Relaxed point defects in SnGe4O9 (C2)

Each is one defect in a periodic cell, named by the atoms that it adds and removes. Nearby atoms may have rearranged, and its site needn't be the most stable one. Unless it was free, the lattice is the bulk crystal's, which may come from another functional.

Cr in place of one Sn atom (CrGe20O45Sn4, atomic moments summing to 3.4 μB), loosely relaxed in r2SCAN:
70
Lattice="0.254 -5.7523 -8.4345 0.254 5.7523 -8.4345 9.3578 0 -4.1571" pbc="T T T"
O 8.946 -1.97 -17.48
O 5.345 1.001 -17.353
Sn 7.922 -0.135 -16.778
Cr 0.929 -0.303 -16.555
O 2.768 0.872 -16.42
O 6.811 -1.958 -16.163
Ge 5.172 -2.197 -15.487
Ge 8.937 3.443 -15.479
O 8.636 -3.649 -15.185
O 4.681 2.104 -15.13
O 1.717 -0.66 -14.658
O 4.674 -0.655 -14.744
Ge 3.204 0.466 -14.724
O 9.181 -0.913 -14.645
O 1.637 2.086 -14.33
O 8.751 2.224 -14.241
Ge 8.586 -2.446 -13.917
O 6.983 -2.016 -13.261
O 3.51 0.927 -13.048
O 6.097 3.021 -12.755
Ge 5.861 -3.481 -12.692
Sn 5.841 -0.066 -12.656
O 2.175 -2.767 -12.634
O 9.512 -3.054 -12.532
Ge 2.299 2.26 -12.55
O 4.823 -1.962 -12.003
O 0.995 1.013 -12.027
O 8.377 1.088 -12.006
O 8.66 3.901 -11.933
Ge 3.207 -2.254 -11.325
Ge 7.008 3.534 -11.329
O 6.557 -3.651 -10.91
O 3.193 2.229 -10.939
Ge 5.051 -5.394 -10.554
O 3.544 5.03 -10.571
O 7.102 -0.829 -10.514
O 2.764 -0.736 -10.531
Ge 1.234 0.203 -10.488
Ge 8.592 0.191 -10.519
O 6.496 5.055 -10.526
O 3.04 -3.562 -10.172
O 6.707 2.317 -10.107
Ge 3.011 3.516 -9.782
Ge 6.588 -2.345 -9.721
O 1.371 3.803 -9.173
O 4.975 -2.017 -9.033
O 1.505 1.006 -8.966
O 8.844 1.048 -9.02
Ge 3.799 -3.494 -8.498
Ge 7.576 2.275 -8.46
O 7.671 -2.805 -8.417
Ge 0.3 2.32 -8.444
O 3.959 3.02 -8.406
Sn 4.013 -0.047 -8.347
O 2.755 -2.009 -7.88
O 6.342 0.984 -7.895
Ge 1.203 -2.397 -7.11
O 1.21 2.303 -6.815
O 0.647 -0.902 -6.357
O 5.274 -0.84 -6.405
O 8.242 -0.734 -6.368
Ge 6.782 0.258 -6.341
O 4.73 2.274 -5.883
Ge 4.683 -2.29 -5.561
Ge 0.967 3.496 -5.573
O 3.12 -1.95 -4.796
O 6.865 1.008 -4.761
Sn 2.104 -0.069 -4.075
O 4.365 0.975 -3.715
O 0.947 -2.031 -3.583

Cr in place of one Sn atom (CrGe20O45Sn4, charge -2, atomic moments summing to 3.4 μB), relaxed in r2SCAN:
70
Lattice="0.254 -5.7523 -8.4345 0.254 5.7523 -8.4345 9.3578 0 -4.1571" pbc="T T T"
Cr 9.361 -0.016 -20.729
O 8.946 -1.997 -17.437
O 5.506 1.094 -17.449
Sn 7.938 -0.141 -16.681
O 3.079 0.857 -16.433
O 6.734 -1.946 -16.227
Ge 5.157 -2.308 -15.47
Ge 8.942 3.531 -15.407
O 5.032 2.229 -15.196
O 8.463 -3.626 -15.042
O 9.193 -0.919 -14.824
O 1.49 -0.633 -14.826
Ge 2.992 0.381 -14.767
O 4.484 -0.872 -14.659
O 8.704 2.245 -14.249
Ge 8.897 -2.46 -13.651
O 7.152 -2.064 -13.17
O 3.497 0.924 -13.158
O 2.287 -2.618 -12.757
Sn 5.864 -0.16 -12.808
O 5.97 2.934 -12.67
Ge 2.306 2.283 -12.637
O 9.594 -3.927 -12.538
Ge 6.077 -3.498 -12.546
O 1.013 1.047 -12.086
O 4.922 -1.987 -11.982
O 8.404 1.052 -12.013
O 8.532 3.801 -11.898
Ge 3.277 -2.284 -11.346
Ge 6.905 3.44 -11.277
O 3.155 2.245 -10.979
O 6.91 -3.516 -10.884
O 2.795 -0.741 -10.586
Ge 1.25 0.188 -10.565
Ge 4.931 -5.505 -10.512
O 7.097 -0.715 -10.457
Ge 8.636 0.2 -10.502
O 3.473 4.98 -10.502
O 6.412 4.985 -10.536
O 3.077 -3.528 -10.144
O 6.729 2.223 -10.051
Ge 6.66 -2.264 -9.693
Ge 2.919 3.46 -9.738
O 1.287 3.775 -9.154
O 5.011 -1.965 -9.077
O 1.479 1 -9.031
O 8.907 1.059 -8.98
Ge 0.275 2.319 -8.465
Ge 3.922 -3.487 -8.442
Ge 7.595 2.277 -8.397
O 3.876 2.908 -8.355
O 7.662 -2.694 -8.328
Sn 3.972 -0.144 -8.328
O 6.394 0.93 -7.937
O 2.802 -2.06 -7.835
Ge 1.051 -2.485 -7.407
O 1.177 2.267 -6.812
O 0.673 -0.946 -6.265
O 5.283 -0.727 -6.315
O 8.234 -0.664 -6.279
Ge 6.787 0.42 -6.291
O 1.415 -3.631 -5.987
O 5.095 2.124 -5.873
Ge 4.732 -2.247 -5.574
Ge 0.925 3.52 -5.632
O 3.134 -1.958 -4.829
O 6.945 0.784 -4.557
Sn 1.913 -0.172 -4.367
O 0.931 -1.984 -3.603
O 4.471 1.09 -3.6

Cr in place of one Sn atom (CrGe20O45Sn4, charge -4, atomic moments summing to 1.9 μB), loosely relaxed in r2SCAN:
70
Lattice="0.254 -5.7523 -8.4345 0.254 5.7523 -8.4345 9.3578 0 -4.1571" pbc="T T T"
O 9.033 -2.023 -17.475
O 5.494 0.973 -17.277
Sn 8.061 -0.179 -16.785
O 6.825 -2.005 -16.34
O 3.044 0.786 -16.182
Ge 5.321 -2.336 -15.47
Ge 8.965 3.566 -15.376
O 0.539 -0.145 -15.22
O 5.167 2.255 -15.114
O 9.126 -0.821 -14.86
Ge 2.211 0.441 -14.661
O 4.76 -0.934 -14.644
O 8.8 2.245 -14.26
Ge 1.408 -1.911 -14.015
Ge 8.987 -2.65 -13.751
O 3.414 0.95 -13.247
O 7.31 -2.225 -13.099
Sn 5.438 0.032 -12.962
O 2.16 -2.845 -12.567
O 5.791 2.979 -12.58
Ge 6.142 -3.489 -12.49
Ge 2.366 2.358 -12.544
O 8.391 3.781 -12.155
O 4.88 -2.027 -12.007
O 1.107 1.085 -12.024
O 8.483 1.056 -12.033
Ge 3.269 -2.392 -11.286
Ge 6.879 3.497 -11.309
O 3.221 2.323 -10.911
O 6.806 -3.598 -10.761
Ge 4.934 -5.412 -10.452
O 2.748 -0.835 -10.528
O 7.241 -0.797 -10.484
Ge 1.226 0.181 -10.508
Ge 8.704 0.203 -10.541
O 6.385 5 -10.514
O 3.504 5.027 -10.435
O 6.803 2.201 -10.154
O 3.267 -3.651 -10.052
Ge 6.695 -2.245 -9.653
Ge 2.967 3.533 -9.654
O 1.304 3.871 -9.127
O 5.064 -1.975 -9.018
O 8.921 0.987 -8.973
O 1.534 1.062 -9.013
O 0.332 -4.167 -8.729
Ge 7.64 2.249 -8.512
Ge 0.304 2.374 -8.42
O 7.721 -2.671 -8.304
Sn 4.045 -0.199 -8.336
O 3.906 2.931 -8.281
Ge 3.92 -3.626 -8.249
O 6.377 0.858 -8.079
O 2.874 -2.128 -7.735
Ge 1.041 -2.375 -7.333
O 1.151 2.499 -6.772
O 8.071 1.993 -6.702
O 5.262 -0.677 -6.318
Ge 6.715 0.578 -6.345
O 0.891 -0.727 -6.227
O 8.182 -0.633 -6.242
O 1.29 -3.558 -5.852
O 5.283 2.02 -5.918
Ge 4.694 -2.179 -5.562
O 3.087 -1.903 -4.845
O 6.955 0.698 -4.538
Cr 8.751 -0.103 -4.264
Sn 1.854 -0.021 -4.337
O 0.952 -1.92 -3.552
O 4.524 1.066 -3.617

Cr in place of one Sn atom (CrGe20O45Sn4, charge -3, atomic moments summing to 2.7 μB), loosely relaxed in r2SCAN:
70
Lattice="0.254 -5.7523 -8.4345 0.254 5.7523 -8.4345 9.3578 0 -4.1571" pbc="T T T"
O 9.784 0.022 -19.422
O 9.033 -1.994 -17.503
O 5.503 0.944 -17.244
Sn 7.94 -0.11 -17.111
O 6.817 -1.959 -16.364
O 3.033 0.802 -16.174
Ge 5.321 -2.318 -15.486
Ge 8.917 3.535 -15.371
O 5.154 2.253 -15.057
Ge 2.118 0.465 -14.7
O 9.492 -1.239 -14.588
O 4.714 -0.949 -14.641
O 8.786 2.23 -14.237
Ge 1.429 -1.933 -13.995
Ge 8.932 -2.737 -13.723
O 3.32 0.934 -13.271
O 7.358 -2.213 -13.046
Sn 5.365 0.104 -13.008
O 2.191 -2.827 -12.552
Ge 6.153 -3.486 -12.481
Ge 2.296 2.326 -12.523
O 5.743 3.055 -12.541
O 8.395 3.822 -12.177
O 4.938 -2.046 -12.014
O 1.072 0.969 -11.968
O 8.467 1.06 -12.03
Ge 3.34 -2.411 -11.291
Ge 6.89 3.538 -11.319
O 3.169 2.294 -10.904
O 6.817 -3.607 -10.749
O 2.914 -0.828 -10.53
Ge 1.339 0.085 -10.458
Ge 8.665 0.227 -10.524
O 3.504 5 -10.451
O 6.395 5.052 -10.486
Ge 4.865 -5.366 -10.44
O 7.21 -0.779 -10.448
O 6.804 2.237 -10.17
O 3.354 -3.688 -10.059
Ge 6.689 -2.248 -9.645
Ge 2.952 3.519 -9.649
O 1.298 3.889 -9.098
O 0.497 -4.166 -9.008
O 5.068 -2.002 -8.98
O 1.535 1.036 -8.991
O 8.91 1.018 -8.969
Ge 7.632 2.295 -8.526
Ge 0.3 2.365 -8.417
O 7.696 -2.735 -8.3
Sn 4.105 -0.159 -8.345
O 3.908 2.918 -8.29
Ge 3.938 -3.616 -8.208
O 6.366 0.887 -8.086
O 2.888 -2.11 -7.708
Ge 1.065 -2.302 -7.301
O 1.143 2.487 -6.765
O 8.049 2.042 -6.725
Ge 6.701 0.591 -6.356
O 5.255 -0.657 -6.306
O 8.168 -0.631 -6.283
O 0.838 -0.743 -6.206
O 5.325 2.05 -5.915
O 1.222 -3.518 -5.846
Ge 4.652 -2.145 -5.544
O 3.035 -1.919 -4.834
O 7.019 0.74 -4.557
Sn 1.821 -0.053 -4.297
Cr 8.8 -0.104 -4.35
O 4.55 1.04 -3.641
O 0.911 -1.963 -3.535

Cr in place of one Sn atom (CrGe20O45Sn4, charge -1, atomic moments summing to 2.7 μB), loosely relaxed in r2SCAN:
70
Lattice="0.254 -5.7523 -8.4345 0.254 5.7523 -8.4345 9.3578 0 -4.1571" pbc="T T T"
O 8.976 -1.978 -17.465
O 5.338 1.09 -17.358
Sn 7.995 -0.119 -16.71
Cr 1.078 -0.208 -16.474
O 2.871 0.731 -16.445
O 6.797 -1.92 -16.25
Ge 5.194 -2.121 -15.496
Ge 8.959 3.527 -15.489
O 4.63 2.147 -15.131
O 9.098 -0.832 -14.816
O 1.776 -0.683 -14.734
O 4.707 -0.593 -14.735
Ge 3.26 0.594 -14.671
O 1.89 2.049 -14.309
O 8.737 2.337 -14.226
Ge 8.774 -2.411 -13.765
O 7.013 -2.022 -13.257
O 3.578 0.896 -12.949
O 6.171 3.049 -12.816
Ge 5.867 -3.436 -12.722
O 2.195 -2.752 -12.695
Sn 5.894 -0.073 -12.673
Ge 2.368 2.286 -12.52
O 9.433 -4.299 -11.995
O 4.81 -1.935 -12.024
O 8.42 1.023 -12.021
O 1.013 1.088 -12.032
O 8.696 3.939 -11.878
Ge 3.189 -2.229 -11.355
Ge 7.004 3.605 -11.363
O 6.503 -3.614 -10.895
O 3.227 2.3 -10.897
Ge 5.061 -5.305 -10.558
O 2.716 -0.732 -10.567
O 3.527 5.111 -10.565
O 6.45 5.092 -10.564
O 6.95 -0.763 -10.481
Ge 8.564 0.076 -10.546
Ge 1.208 0.216 -10.517
O 3.013 -3.573 -10.239
O 6.724 2.351 -10.169
Ge 3.01 3.595 -9.758
Ge 6.518 -2.313 -9.696
O 8.809 0.998 -9.065
O 1.398 3.902 -9.062
O 4.895 -1.978 -9.014
O 1.492 1.08 -9.03
Ge 3.719 -3.469 -8.535
Ge 7.562 2.296 -8.523
O 7.63 -2.697 -8.386
Ge 0.282 2.334 -8.436
O 3.962 3.066 -8.396
Sn 4.162 0.034 -8.21
O 2.513 -2.184 -7.971
O 6.31 0.978 -7.961
Ge 0.935 -2.779 -7.318
O 1.208 2.263 -6.824
O 8.165 2.091 -6.704
O 5.357 -0.814 -6.463
O 0.336 -1.306 -6.43
O 8.331 -0.635 -6.372
Ge 6.937 0.454 -6.358
O 4.755 2.313 -5.929
Ge 4.731 -2.232 -5.589
Ge 0.963 3.488 -5.621
O 3.217 -1.897 -4.733
O 6.733 0.923 -4.7
Sn 2.204 -0.047 -4.088
O 4.318 1.046 -3.72
O 0.993 -2 -3.557

Cr in place of one Sn atom (CrGe20O45Sn4, charge +1, atomic moments summing to 2.7 μB), loosely relaxed in r2SCAN:
70
Lattice="0.254 -5.7523 -8.4345 0.254 5.7523 -8.4345 9.3578 0 -4.1571" pbc="T T T"
O 8.926 -1.963 -17.466
O 5.302 1.007 -17.333
Sn 7.913 -0.119 -16.725
O 2.701 0.793 -16.44
O 6.784 -1.958 -16.178
Ge 5.158 -2.187 -15.474
Ge 8.923 3.47 -15.477
O 4.61 2.09 -15.128
O 1.706 -0.737 -14.771
O 9.185 -0.949 -14.652
O 4.662 -0.647 -14.743
Ge 3.24 0.514 -14.737
O 1.632 2.058 -14.336
O 8.723 2.275 -14.218
Ge 8.565 -2.463 -13.905
O 6.969 -2.013 -13.248
O 3.45 0.881 -13.029
O 6.113 3.045 -12.774
Ge 5.843 -3.481 -12.691
O 2.188 -2.762 -12.675
Sn 5.846 -0.076 -12.606
Ge 9.597 2.243 -12.591
O 9.488 -3.082 -12.526
Ge 2.268 2.245 -12.543
O 4.814 -1.974 -12.004
O 0.956 1.006 -12.017
O 8.341 1.022 -12.011
O 8.688 3.898 -11.922
Ge 3.192 -2.254 -11.341
Ge 6.992 3.579 -11.338
O 6.52 -3.663 -10.888
O 3.164 2.227 -10.926
Ge 5.068 -5.355 -10.55
O 2.768 -0.738 -10.55
O 3.569 5.037 -10.573
O 7.075 -0.832 -10.497
Ge 1.24 0.171 -10.495
Ge 8.578 0.164 -10.498
O 6.511 5.09 -10.519
O 3.013 -3.564 -10.186
O 6.688 2.341 -10.135
Ge 3.058 3.53 -9.788
Ge 6.569 -2.35 -9.706
O 1.41 3.879 -9.098
O 4.964 -2.01 -9.012
O 1.483 1.023 -8.994
O 8.828 1.087 -9.036
Ge 3.782 -3.456 -8.527
Ge 7.529 2.286 -8.481
O 7.668 -2.794 -8.408
O 3.934 3.006 -8.383
Sn 4.082 -0.004 -8.277
Cr 0.812 5.299 -8.079
O 2.721 -2.027 -7.888
O 6.323 0.949 -7.926
Ge 1.178 -2.414 -7.11
O 1.178 2.254 -6.83
O 8.282 2.066 -6.734
O 5.297 -0.841 -6.414
O 0.62 -0.936 -6.324
O 8.277 -0.702 -6.34
Ge 6.824 0.311 -6.34
O 4.74 2.26 -5.897
Ge 4.676 -2.28 -5.568
Ge 0.912 3.427 -5.576
O 3.112 -1.968 -4.792
O 6.845 0.998 -4.73
Sn 2.129 -0.073 -4.078
O 4.346 0.977 -3.716
O 0.951 -2.036 -3.541

Cr in place of one Sn atom (CrGe20O45Sn4, charge +3, atomic moments summing to 4.4 μB), loosely relaxed in r2SCAN:
70
Lattice="0.254 -5.7523 -8.4345 0.254 5.7523 -8.4345 9.3578 0 -4.1571" pbc="T T T"
O 8.962 -1.986 -17.443
O 5.298 0.983 -17.298
Sn 7.92 -0.121 -16.778
O 2.729 0.776 -16.397
O 6.808 -1.943 -16.2
Ge 5.203 -2.146 -15.468
O 4.625 2.108 -15.109
O 9.154 -0.934 -14.66
O 1.802 -0.814 -14.738
O 4.797 -0.59 -14.656
Ge 3.295 0.529 -14.7
O 1.748 2.065 -14.298
O 8.688 2.314 -14.297
Ge 8.567 -2.439 -13.882
O 6.927 -1.983 -13.262
O 3.571 0.87 -12.975
O 6.102 2.952 -12.755
Ge 5.78 -3.502 -12.728
O 2.195 -2.95 -12.686
Sn 5.829 -0.223 -12.609
Ge 9.523 2.257 -12.648
O 9.434 -3.052 -12.464
Ge 2.332 2.238 -12.499
O 8.263 0.957 -12.105
O 4.749 -1.957 -12.044
O 1.004 1.048 -12.016
O 8.654 3.916 -11.938
Ge 3.124 -2.282 -11.351
Ge 6.966 3.583 -11.339
O 6.366 -3.664 -10.909
O 3.236 2.274 -10.907
O 2.713 -0.771 -10.572
O 7.012 -0.812 -10.621
O 3.464 5.091 -10.559
Ge 5.026 -5.308 -10.538
Ge 1.213 0.177 -10.497
Ge 8.572 0.184 -10.539
O 6.421 5.073 -10.529
O 3.099 -3.606 -10.2
O 6.746 2.315 -10.15
Ge 3.013 3.546 -9.751
Ge 6.548 -2.322 -9.742
O 1.365 3.867 -9.08
O 4.979 -1.998 -8.981
O 8.804 1.008 -9.009
O 1.451 1.07 -9.024
O 7.8 -2.694 -8.567
Ge 3.794 -3.454 -8.503
Ge 7.546 2.284 -8.484
O 3.893 3.12 -8.327
Sn 4.117 0.016 -8.242
Cr 0.826 5.277 -8.016
O 2.713 -2.038 -7.902
O 6.308 0.985 -7.918
Ge 1.191 -2.41 -7.084
Ge 8.677 -2.221 -7.097
O 1.018 2.163 -6.832
O 8.251 2.07 -6.698
O 5.343 -0.821 -6.41
O 0.615 -0.932 -6.294
O 8.308 -0.665 -6.349
Ge 6.871 0.362 -6.343
O 4.693 2.289 -5.913
Ge 4.748 -2.266 -5.579
Ge 0.928 3.361 -5.573
O 3.175 -1.918 -4.784
O 6.803 1.018 -4.716
Sn 2.27 -0.207 -4.004
O 4.259 0.897 -3.768
O 1.022 -1.968 -3.519

Cr in place of one Sn atom (CrGe20O45Sn4, charge +4), loosely relaxed in r2SCAN:
70
Lattice="0.254 -5.7523 -8.4345 0.254 5.7523 -8.4345 9.3578 0 -4.1571" pbc="T T T"
O 8.867 -1.969 -17.432
O 5.228 1.048 -17.12
Sn 7.76 -0.028 -16.752
O 6.673 -1.908 -16.227
O 2.39 0.354 -16.138
Ge 5.102 -2.111 -15.423
O 4.702 2.253 -15.057
O 1.791 -1.522 -14.687
O 9.146 -1.015 -14.745
O 4.823 -0.498 -14.69
Ge 3.519 0.8 -14.696
O 1.942 2.115 -14.354
O 8.56 2.347 -14.336
Ge 8.58 -2.491 -13.899
O 6.983 -2.029 -13.222
O 3.62 0.866 -12.935
Ge 9.479 1.862 -12.912
O 6.395 3.352 -12.821
Ge 5.83 -3.557 -12.719
O 2.073 -3.211 -12.572
O 9.566 -3.066 -12.558
Sn 5.961 -0.21 -12.571
Ge 2.418 2.22 -12.442
O 8.18 0.697 -12.325
O 4.779 -2.011 -12.173
O 1.05 1.003 -12.096
O 1.342 3.653 -11.81
O 8.635 4.656 -11.66
Ge 3.2 -2.412 -11.486
Ge 6.921 3.895 -11.241
O 6.372 -3.619 -10.861
O 3.294 2.218 -10.812
O 2.776 -0.924 -10.695
Ge 1.276 -0.035 -10.705
O 7.119 -0.718 -10.577
Ge 8.688 0.26 -10.646
Ge 4.805 -5.15 -10.42
O 3.348 5.167 -10.424
O 6.787 2.427 -10.281
O 6.232 5.202 -10.299
O 3.387 -3.586 -10.156
Ge 6.728 -2.264 -9.786
Ge 3.01 3.562 -9.76
O 1.477 0.845 -9.192
O 8.841 1.232 -9.116
O 1.291 3.722 -8.96
O 5.228 -1.794 -8.934
O 7.949 -2.816 -8.659
Ge 4.091 -3.108 -8.5
Ge 7.384 2.397 -8.512
Sn 4.186 0.279 -8.2
O 3.752 3.116 -8.246
O 6.305 0.983 -8.014
O 2.793 -1.974 -7.927
Cr 0.944 4.852 -7.677
Ge 8.707 -2.241 -7.172
Ge 1.249 -2.399 -7.15
O 0.604 1.899 -6.984
O 8.143 2.058 -6.759
O 8.292 -0.65 -6.598
O 5.295 -0.688 -6.422
Ge 6.903 0.405 -6.384
O 0.616 -0.967 -6.319
O 4.749 2.245 -5.946
Ge 4.789 -2.087 -5.463
Ge 0.626 2.788 -5.402
O 6.86 0.984 -4.726
O 3.26 -1.961 -4.609
Sn 2.147 -0.137 -4.052
O 4.309 0.924 -3.729

Cr in place of one Sn atom (CrGe20O45Sn4, charge +3, atomic moments summing to 4.4 μB), loosely relaxed in HSE06:
70
Lattice="0.254 -5.7523 -8.4345 0.254 5.7523 -8.4345 9.3578 0 -4.1571" pbc="T T T"
O 8.975 -1.986 -17.43
O 5.289 0.979 -17.298
Sn 7.921 -0.131 -16.78
Cr 1.108 -0.481 -16.432
O 2.733 0.763 -16.384
O 6.809 -1.946 -16.199
Ge 5.208 -2.147 -15.475
O 4.607 2.102 -15.104
O 1.811 -0.805 -14.727
Ge 3.308 0.55 -14.692
O 9.149 -0.93 -14.639
O 4.792 -0.602 -14.644
O 1.759 2.075 -14.298
O 8.715 2.337 -14.301
Ge 8.569 -2.436 -13.879
O 6.93 -1.984 -13.244
O 3.573 0.879 -12.971
Ge 5.777 -3.512 -12.737
O 2.198 -2.944 -12.689
O 6.091 2.951 -12.743
Sn 5.814 -0.269 -12.614
Ge 9.519 2.263 -12.644
O 9.436 -3.054 -12.468
Ge 2.324 2.228 -12.496
O 8.263 0.969 -12.1
O 4.741 -1.966 -12.044
O 1.003 1.041 -12.009
O 8.653 3.932 -11.946
Ge 3.114 -2.288 -11.349
Ge 6.975 3.586 -11.345
O 6.345 -3.663 -10.911
O 3.206 2.283 -10.902
O 2.694 -0.782 -10.583
O 7.001 -0.825 -10.637
O 3.478 5.079 -10.568
O 6.416 5.078 -10.555
Ge 5.034 -5.298 -10.534
Ge 1.208 0.181 -10.49
Ge 8.561 0.185 -10.547
O 3.107 -3.602 -10.199
O 6.766 2.335 -10.149
Ge 6.547 -2.327 -9.739
Ge 3.004 3.546 -9.742
O 1.375 3.882 -9.075
O 4.986 -2.014 -8.972
O 8.787 0.995 -9.019
O 1.44 1.073 -9.023
O 7.785 -2.681 -8.555
Ge 3.79 -3.458 -8.506
Ge 7.556 2.281 -8.488
O 3.906 3.131 -8.336
Sn 4.135 0.012 -8.248
O 2.714 -2.057 -7.902
O 6.312 0.987 -7.912
Ge 1.188 -2.409 -7.091
Ge 8.682 -2.203 -7.102
O 1.008 2.189 -6.835
O 8.235 2.085 -6.695
O 5.35 -0.839 -6.405
O 8.304 -0.654 -6.369
O 0.603 -0.936 -6.322
Ge 6.865 0.356 -6.344
O 4.711 2.294 -5.921
Ge 4.755 -2.279 -5.573
Ge 0.934 3.369 -5.57
O 3.186 -1.917 -4.787
O 6.79 1.014 -4.726
Sn 2.306 -0.238 -3.991
O 4.245 0.906 -3.756
O 1.021 -1.961 -3.545

Cr in place of one Sn atom (CrGe20O45Sn4, charge +2, atomic moments summing to 1.8 μB), loosely relaxed in HSE06:
70
Lattice="0.254 -5.7523 -8.4345 0.254 5.7523 -8.4345 9.3578 0 -4.1571" pbc="T T T"
O 8.954 -1.973 -17.458
O 5.313 1.024 -17.355
Sn 7.93 -0.123 -16.784
O 2.754 0.757 -16.415
O 6.794 -1.942 -16.205
Ge 5.205 -2.17 -15.455
Ge 8.93 3.511 -15.52
O 4.605 2.083 -15.125
O 1.788 -0.762 -14.761
Ge 3.301 0.577 -14.704
O 9.187 -0.936 -14.637
O 4.776 -0.611 -14.65
O 1.756 2.032 -14.32
O 8.722 2.3 -14.282
Ge 8.591 -2.447 -13.901
O 6.976 -1.967 -13.231
O 3.585 0.867 -12.975
O 6.099 2.953 -12.751
Ge 5.861 -3.52 -12.674
O 2.217 -2.785 -12.704
Sn 5.789 -0.261 -12.637
Ge 9.535 2.266 -12.629
O 9.493 -3.115 -12.531
Ge 2.334 2.243 -12.487
O 8.259 1.004 -12.088
O 4.785 -1.947 -11.997
O 1.032 0.989 -12.033
O 8.661 3.924 -11.958
Ge 3.146 -2.25 -11.335
Ge 6.986 3.573 -11.349
O 6.54 -3.598 -10.916
O 3.177 2.221 -10.857
O 6.94 -0.758 -10.608
Ge 8.517 0.184 -10.555
O 3.534 5.025 -10.564
O 6.473 5.081 -10.556
Ge 5.014 -5.395 -10.54
O 2.743 -0.748 -10.532
Ge 1.235 0.189 -10.486
O 3.025 -3.558 -10.189
O 6.728 2.342 -10.14
Ge 6.542 -2.298 -9.739
Ge 3.038 3.535 -9.744
O 1.393 3.879 -9.085
O 4.958 -2.002 -8.994
O 1.434 1.045 -8.989
O 8.763 1.003 -9.039
Ge 3.785 -3.456 -8.535
O 7.71 -2.676 -8.5
Ge 7.539 2.279 -8.484
O 3.88 3.094 -8.294
Sn 4.072 -0.008 -8.243
Cr 0.87 5.289 -8.045
O 2.712 -2.055 -7.872
O 6.3 0.979 -7.894
Ge 1.17 -2.449 -7.103
O 1.033 2.217 -6.823
O 8.273 2.106 -6.739
O 0.497 -1.002 -6.366
O 5.314 -0.867 -6.384
O 8.285 -0.679 -6.372
Ge 6.823 0.302 -6.338
O 4.77 2.3 -5.866
Ge 0.925 3.425 -5.585
Ge 4.698 -2.304 -5.544
O 3.148 -1.992 -4.757
O 6.858 1.008 -4.744
Sn 2.098 -0.101 -4.1
O 4.345 0.995 -3.689
O 0.978 -2.048 -3.545

Cr in place of one Sn atom (CrGe20O45Sn4, charge +1, atomic moments summing to 2.7 μB), loosely relaxed in HSE06:
70
Lattice="0.254 -5.7523 -8.4345 0.254 5.7523 -8.4345 9.3578 0 -4.1571" pbc="T T T"
O 8.941 -1.961 -17.455
O 5.295 1.003 -17.341
Sn 7.911 -0.124 -16.73
O 2.701 0.789 -16.429
O 6.784 -1.961 -16.183
Ge 5.161 -2.192 -15.485
Ge 8.92 3.482 -15.478
O 4.596 2.084 -15.126
O 1.715 -0.731 -14.773
O 4.646 -0.659 -14.757
Ge 3.25 0.526 -14.732
O 9.185 -0.941 -14.633
O 1.634 2.069 -14.338
O 8.746 2.292 -14.217
Ge 8.571 -2.457 -13.903
O 6.983 -2.016 -13.231
O 3.443 0.89 -13.03
O 6.097 3.039 -12.756
Ge 5.851 -3.479 -12.694
O 2.195 -2.751 -12.682
Sn 5.839 -0.089 -12.608
Ge 9.594 2.25 -12.587
O 9.5 -3.089 -12.537
Ge 2.258 2.243 -12.541
O 4.81 -1.978 -12.008
O 0.954 1.001 -12.013
O 8.344 1.028 -12.006
O 8.685 3.917 -11.931
Ge 3.193 -2.253 -11.343
Ge 6.999 3.585 -11.34
O 6.513 -3.65 -10.887
O 3.128 2.231 -10.917
Ge 5.061 -5.355 -10.552
O 2.755 -0.745 -10.555
O 3.579 5.024 -10.58
O 7.073 -0.837 -10.487
Ge 1.241 0.18 -10.492
Ge 8.571 0.164 -10.501
O 6.499 5.092 -10.54
O 3.029 -3.558 -10.193
O 6.726 2.349 -10.137
Ge 3.052 3.532 -9.784
Ge 6.571 -2.352 -9.699
O 1.421 3.889 -9.088
O 4.969 -2.022 -9.001
O 1.473 1.024 -8.99
O 8.82 1.068 -9.035
Ge 3.779 -3.464 -8.533
Ge 7.541 2.283 -8.476
O 7.647 -2.791 -8.388
O 3.944 3.004 -8.395
Sn 4.093 -0.016 -8.284
Cr 0.831 5.291 -8.066
O 2.725 -2.046 -7.887
O 6.332 0.952 -7.913
Ge 1.178 -2.417 -7.119
O 1.153 2.267 -6.824
O 8.281 2.088 -6.736
O 0.612 -0.938 -6.359
O 5.298 -0.864 -6.406
O 8.263 -0.701 -6.345
Ge 6.808 0.3 -6.331
O 4.762 2.266 -5.903
Ge 4.671 -2.297 -5.557
Ge 0.917 3.44 -5.574
O 3.114 -1.977 -4.79
O 6.838 0.994 -4.736
Sn 2.14 -0.081 -4.085
O 4.353 0.987 -3.712
O 0.937 -2.036 -3.562
